Relaxed structures: P63/m Ba4Ta2O9(0001) on P-3m1 Ba5Ta4O15(0001)

2 cells of Ba4Ta2O9(0001) on 2 of Ba5Ta4O15(0001), with [11-20] along [11-20]; the film is strained by −4.8% and −4.8% in the plane and +4.7% along its normal. The learned potential PET-MAD placed the film on the substrate, for up to three pairs of terminations. DFT then relaxed up to 6 Å on each side of the interface, with the rest of the substrate held and the rest of the film rigid, and the same atoms of each slab alone.

The interface (44 Ba, 114 O and 28 Ta atoms), relaxed in r2SCAN+rVV10:
186
Lattice="5.779 0 0 0 10.0095 0 0 0 61.44" pbc="T T F"
Ba 0.001 3.341 6.559
Ba 2.891 8.345 6.559
O 1.406 0.821 6.871
O 4.361 0.809 6.875
O 2.891 3.374 6.877
O 1.471 5.813 6.875
O 4.295 5.826 6.871
O 0.001 8.378 6.877
Ta 5.777 0.002 7.72
Ta 2.888 5.006 7.72
Ba 2.888 1.669 8.888
Ba 5.777 6.674 8.888
O 5.778 1.703 9.191
O 1.416 4.152 9.191
O 4.365 4.154 9.188
O 2.888 6.708 9.191
O 1.476 9.159 9.188
O 4.305 9.156 9.191
Ta 0 3.337 10.235
Ta 2.889 8.342 10.235
Ba 0 0 11.459
O 2.889 0 11.459
O 1.445 2.502 11.459
O 4.334 2.502 11.459
O 0 5.005 11.459
Ba 2.889 5.005 11.459
O 1.445 7.507 11.459
O 4.334 7.507 11.459
Ta 2.889 1.668 12.682
Ta 0 6.673 12.682
O 1.459 0.842 13.711
O 4.32 0.842 13.711
O 2.889 3.32 13.711
O 1.431 5.847 13.711
O 4.348 5.847 13.711
O 0 8.325 13.711
Ba 0 3.337 13.956
Ba 2.889 8.341 13.956
Ta 0 0 15.16
Ta 2.889 5.005 15.16
O 0 1.644 16.016
O 1.466 4.183 16.016
O 4.313 4.183 16.016
O 2.889 6.649 16.016
O 1.424 9.187 16.016
O 4.355 9.187 16.016
Ba 2.889 1.668 16.545
Ba 0 6.673 16.545
Ba 0 3.337 18.155
Ba 2.889 8.341 18.155
O 1.424 0.822 18.684
O 4.355 0.822 18.684
O 2.889 3.361 18.684
O 1.466 5.827 18.684
O 4.313 5.827 18.684
O 0 8.365 18.684
Ta 0 0 19.54
Ta 2.889 5.005 19.54
Ba 2.889 1.668 20.744
Ba 0 6.673 20.744
O 0 1.685 20.989
O 1.431 4.162 20.989
O 4.348 4.162 20.989
O 2.889 6.689 20.989
O 1.459 9.167 20.989
O 4.32 9.167 20.989
Ta 0 3.337 22.017
Ta 2.889 8.341 22.017
Ba 0 0 23.241
O 2.889 0 23.241
O 1.445 2.502 23.241
O 4.334 2.502 23.241
O 0 5.005 23.241
Ba 2.889 5.005 23.241
O 1.445 7.507 23.241
O 4.334 7.507 23.241
Ta 2.901 1.661 24.479
Ta 5.768 6.693 24.468
O 4.405 0.915 25.44
O 5.671 8.35 25.434
O 1.502 0.777 25.513
O 2.866 3.331 25.49
O 4.347 5.811 25.459
O 1.444 5.9 25.532
Ba 2.833 8.363 25.739
Ba 0.055 3.296 25.785
Ta 2.942 5.027 26.875
Ta 5.705 0.01 26.973
O 4.034 9.744 27.745
O 4.302 4.119 27.764
O 1.55 4.272 27.842
O 3.152 6.606 27.848
O 0.916 8.703 27.834
O 0.396 1.504 27.92
Ba 5.756 6.163 28.678
Ba 2.904 2.132 28.751
Ba 2.794 8.502 29.572
O 4.899 7.938 30.933
O 4.295 2.548 31.226
O 5.647 5.297 31.224
O 1.533 2.756 31.271
O 2.727 0.207 31.359
Ba 5.757 0.37 31.548
O 1.796 7.343 31.533
Ba 2.95 5.069 31.583
Ta 2.868 1.88 32.237
Ta 0.08 6.893 32.19
Ba 0 3.558 33.611
O 4.417 6.274 33.583
O 0.125 8.413 33.641
O 4.143 1.023 33.695
O 1.491 1.237 33.71
O 3.005 3.41 33.67
O 1.229 5.96 33.742
Ba 2.888 8.571 33.73
Ta 2.876 1.895 35.187
Ta 5.776 6.891 35.165
Ba 5.765 0.225 35.678
Ba 2.875 5.229 35.678
O 4.432 2.463 36.047
O 1.543 7.468 36.047
O 2.587 0.286 36.077
O 1.596 2.941 36.051
O 5.477 5.291 36.077
O 4.485 7.946 36.051
Ba 5.766 3.559 37.975
Ba 2.876 8.564 37.975
O 0.275 1.837 39.881
O 4.146 4.177 39.889
O 1.315 4.668 39.893
O 3.164 6.842 39.881
O 1.257 9.182 39.889
O 4.205 9.673 39.893
Ba 2.872 1.892 40.267
Ba 5.762 6.897 40.267
Ta 5.763 0.221 40.78
Ta 2.873 5.226 40.78
O 1.378 0.832 42.272
O 4.541 1.129 42.272
Ba 5.761 3.558 42.27
O 2.703 3.712 42.27
O 4.268 5.836 42.272
O 1.652 6.133 42.272
Ba 2.872 8.562 42.27
O 5.592 8.717 42.27
Ta 5.76 0.218 43.764
Ta 2.87 5.223 43.764
Ba 2.871 1.89 44.276
Ba 5.761 6.895 44.276
O 1.311 4.663 44.647
O 4.201 9.668 44.647
O 0.269 1.83 44.669
O 4.144 4.176 44.656
O 3.159 6.835 44.669
O 1.255 9.181 44.656
Ba 5.762 3.56 46.57
Ba 2.873 8.564 46.57
O 2.587 0.284 48.468
O 4.434 2.46 48.496
O 1.597 2.942 48.49
O 5.477 5.289 48.468
O 1.545 7.464 48.496
O 4.486 7.947 48.49
Ba 5.763 0.224 48.862
Ba 2.873 5.229 48.862
Ta 2.874 1.896 49.376
Ta 5.764 6.901 49.376
O 4.127 1.007 50.843
Ba 5.768 3.55 50.795
O 1.227 5.988 50.837
O 4.378 6.215 50.821
O 1.516 1.301 50.933
O 3.03 3.418 50.886
O 0.108 8.401 50.865
Ba 2.882 8.575 50.935
Ta 5.745 6.874 52.334
Ta 2.956 1.876 52.374
Ba 2.862 5.382 52.842
Ba 0.06 0.029 52.996
O 4.38 7.793 53.15
O 2.689 0.268 53.202
O 4.639 2.379 53.159
O 5.582 5.176 53.225
O 1.449 7.561 53.182
O 1.875 2.992 53.524
Ba 5.755 3.528 54.876

The strained slab of P63/m Ba4Ta2O9(0001) alone (24 Ba, 54 O and 12 Ta atoms), relaxed in r2SCAN+rVV10:
90
Lattice="5.779 0 0 0 10.0095 0 0 0 38.4" pbc="T T F"
Ba 2.885 8.513 6.611
O 4.796 8.007 7.922
O 2.695 0.167 8.24
O 4.338 2.554 8.281
O 1.49 2.788 8.319
O 5.572 5.271 8.255
O 1.755 7.368 8.302
Ba 2.939 5.022 8.517
Ba 5.753 0.38 8.656
Ta 2.858 1.866 9.135
Ta 0.065 6.873 9.086
O 4.411 6.304 10.525
O 4.118 0.985 10.636
O 3 3.39 10.612
Ba 5.775 3.564 10.553
O 1.243 6.013 10.617
O 0.135 8.418 10.573
O 1.498 1.205 10.652
Ba 2.879 8.558 10.688
Ta 2.877 1.896 12.112
Ta 5.77 6.899 12.087
Ba 5.766 0.225 12.608
Ba 2.876 5.23 12.608
O 2.589 0.286 13.007
O 4.433 2.464 12.977
O 1.597 2.941 12.981
O 5.478 5.291 13.007
O 1.544 7.469 12.977
O 4.486 7.946 12.981
Ba 5.767 3.559 14.905
Ba 2.877 8.564 14.905
O 0.276 1.837 16.811
O 4.147 4.178 16.82
O 1.316 4.669 16.823
O 3.165 6.842 16.811
O 1.258 9.182 16.82
O 4.206 9.673 16.823
Ba 2.873 1.892 17.197
Ba 5.763 6.897 17.197
Ta 5.764 0.222 17.71
Ta 2.874 5.226 17.71
O 1.379 0.832 19.202
O 4.542 1.129 19.202
Ba 5.762 3.558 19.201
O 2.704 3.712 19.2
O 4.269 5.837 19.202
O 1.653 6.134 19.202
Ba 2.873 8.562 19.201
O 5.593 8.717 19.2
Ta 5.761 0.218 20.694
Ta 2.871 5.223 20.694
Ba 2.872 1.89 21.206
Ba 5.762 6.895 21.206
O 0.27 1.831 21.599
O 4.145 4.176 21.586
O 1.312 4.663 21.577
O 3.16 6.835 21.599
O 1.256 9.181 21.586
O 4.202 9.668 21.577
Ba 5.764 3.56 23.5
Ba 2.874 8.565 23.5
O 2.588 0.285 25.398
O 4.436 2.46 25.426
O 1.598 2.942 25.42
O 5.478 5.289 25.398
O 1.546 7.465 25.426
O 4.487 7.947 25.42
Ba 5.764 0.224 25.792
Ba 2.874 5.229 25.792
Ta 2.876 1.896 26.306
Ta 5.765 6.901 26.306
Ba 5.769 3.551 27.726
O 4.128 1.007 27.773
O 3.032 3.418 27.816
O 1.228 5.988 27.767
O 4.379 6.216 27.752
O 0.109 8.401 27.795
O 1.517 1.302 27.863
Ba 2.883 8.576 27.865
Ta 2.957 1.877 29.304
Ta 5.746 6.874 29.264
Ba 2.863 5.382 29.773
Ba 0.061 0.029 29.926
O 2.69 0.268 30.132
O 4.64 2.379 30.089
O 1.45 7.561 30.112
O 4.381 7.794 30.08
O 5.583 5.176 30.155
O 1.876 2.992 30.454
Ba 5.756 3.528 31.806
